Relaxed structures: R-3 ZnTiO3(0001) on P42/mnm GeO2(101)

2 cells of ZnTiO3(0001) on 2 of GeO2(101), with [1-210] along [10-1]; the film is strained by +3.7% and +0.2% in the plane and −1.4% along its normal. The learned potential PET-MAD placed the film on the substrate, for up to three pairs of terminations. DFT then relaxed up to 6 Å on each side of the interface, with the rest of the substrate held and the rest of the film rigid, and the same atoms of each slab alone.

The strained slab of R-3 ZnTiO3(0001) alone (48 O, 16 Ti and 16 Zn atoms), relaxed in r2SCAN+rVV10:
80
Lattice="0 5.2558 0 -8.7991 0 0 0 0 30.24" pbc="T T F"
Zn -5.519 0.941 7.051
Zn -1.119 3.569 7.051
O -1.167 0.185 7.229
O -8.32 2.594 7.236
O -5.567 2.813 7.229
O -3.92 5.222 7.236
O -2.688 2.542 7.251
O -7.087 5.17 7.251
Ti -8.451 0.907 8.032
Ti -4.051 3.534 8.031
Ti -2.615 0.894 8.511
Ti -7.014 3.522 8.511
O -1.079 1.615 9.392
O -7.141 1.802 9.373
O -3.993 1.876 9.35
O -5.478 4.243 9.392
O -2.742 4.429 9.373
O -8.392 4.503 9.35
Zn -5.546 0.89 10.206
Zn -1.147 3.518 10.206
Zn -8.529 0.949 10.969
Zn -4.13 3.577 10.969
O -6.902 0.045 11.765
O -4.199 0.222 11.761
O -5.689 2.559 11.775
O -2.502 2.673 11.765
O -8.598 2.85 11.761
O -1.29 5.187 11.775
Ti -2.651 0.948 12.567
Ti -7.051 3.576 12.567
Ti -5.612 0.931 13.127
Ti -1.212 3.559 13.127
O -4.062 1.654 13.934
O -1.361 1.834 13.93
O -6.972 1.947 13.921
O -8.461 4.282 13.934
O -5.761 4.462 13.93
O -2.572 4.575 13.921
Zn -8.524 0.92 14.717
Zn -4.125 3.548 14.717
Zn -2.671 0.957 15.52
Zn -7.071 3.585 15.52
O -1.036 0.045 16.309
O -7.132 0.222 16.306
O -8.622 2.559 16.319
O -5.435 2.673 16.309
O -2.732 2.85 16.306
O -4.223 5.187 16.319
Ti -5.584 0.948 17.112
Ti -1.185 3.576 17.112
Ti -8.545 0.931 17.672
Ti -4.146 3.559 17.672
O -6.995 1.654 18.479
O -4.294 1.834 18.475
O -1.106 1.947 18.466
O -2.595 4.282 18.479
O -8.694 4.462 18.475
O -5.505 4.575 18.466
Zn -2.667 0.928 19.267
Zn -7.067 3.556 19.267
Zn -5.649 0.992 20.04
Zn -1.249 3.62 20.04
O -1.316 0.263 20.843
O -5.715 2.891 20.843
O -7.203 0.012 20.889
O -4.053 0.079 20.861
O -2.804 2.64 20.889
O -8.453 2.707 20.861
Ti -8.585 0.99 21.716
Ti -4.186 3.618 21.716
Ti -2.749 0.976 22.209
Ti -7.148 3.604 22.209
O -1.229 1.698 23.008
O -7.28 1.92 23.008
O -4.109 1.97 22.991
O -5.628 4.326 23.008
O -2.88 4.548 23.008
O -8.509 4.598 22.991
Zn -5.682 0.941 23.197
Zn -1.282 3.568 23.197
